Relaxed structures from a DFT study of the gas-phase reaction Mo(MeCp)(CO)(NO) + SiH3OH → MoH(OSiH3)(MeCp)(CO)(NO); second reactant: a molecular model of a lone silanol, in its smallest model, surface modeled: silica

They can include metastable forms and fragments. Learned potentials proposed many of the starting structures.

A free molecule (7 C, 11 H, 1 Mo, 1 N, 3 O and 1 Si atoms, singlet), relaxed in ωB97X-D3(BJ):
24
pbc="F F F"
Mo -0.357 0.879 -0.349
C 1.613 -1.87 0.427
H 0.758 -2.518 0.664
H 2.483 -2.219 1.007
H 1.833 -1.974 -0.644
C 1.315 -0.446 0.776
C 1.953 0.702 0.235
H 2.755 0.696 -0.502
C 1.384 1.858 0.854
H 1.69 2.889 0.684
C 0.376 1.424 1.756
H -0.245 2.065 2.382
C 0.324 -0.003 1.698
H -0.34 -0.647 2.273
C -0.562 1.467 -2.334
O -0.696 1.812 -3.405
H -0.226 2.524 -0.718
N -2.039 1.192 0.102
O -3.065 1.456 0.593
O -0.511 -0.892 -1.343
Si -1.794 -1.852 -1.102
H -1.981 -2.174 0.349
H -1.604 -3.141 -1.826
H -3.064 -1.227 -1.576

The reactants' complex (7 C, 11 H, 1 Mo, 1 N, 3 O and 1 Si atoms, singlet), relaxed in ωB97X-D3(BJ):
24
pbc="F F F"
Mo -0.369 -0.368 -0.809
C 2.204 0.577 1.159
H 2.897 -0.066 0.596
H 2.778 1.429 1.558
H 1.803 0.004 2.007
C 1.086 1.067 0.283
C 1.164 1.369 -1.113
H 2.048 1.253 -1.74
C -0.101 1.878 -1.531
H -0.359 2.191 -2.543
C -0.968 1.886 -0.413
H -2.009 2.209 -0.407
C -0.242 1.377 0.712
H -0.605 1.307 1.737
C -0.966 -1.008 -2.63
O -1.298 -1.373 -3.659
N 0.514 -1.892 -0.565
O 1.126 -2.862 -0.319
O -0.492 -1.466 2.38
H 0.178 -2.147 2.256
Si -1.586 -1.333 1.12
H -2.14 -2.693 0.877
H -2.648 -0.465 1.691
H -2.015 -0.874 -0.647
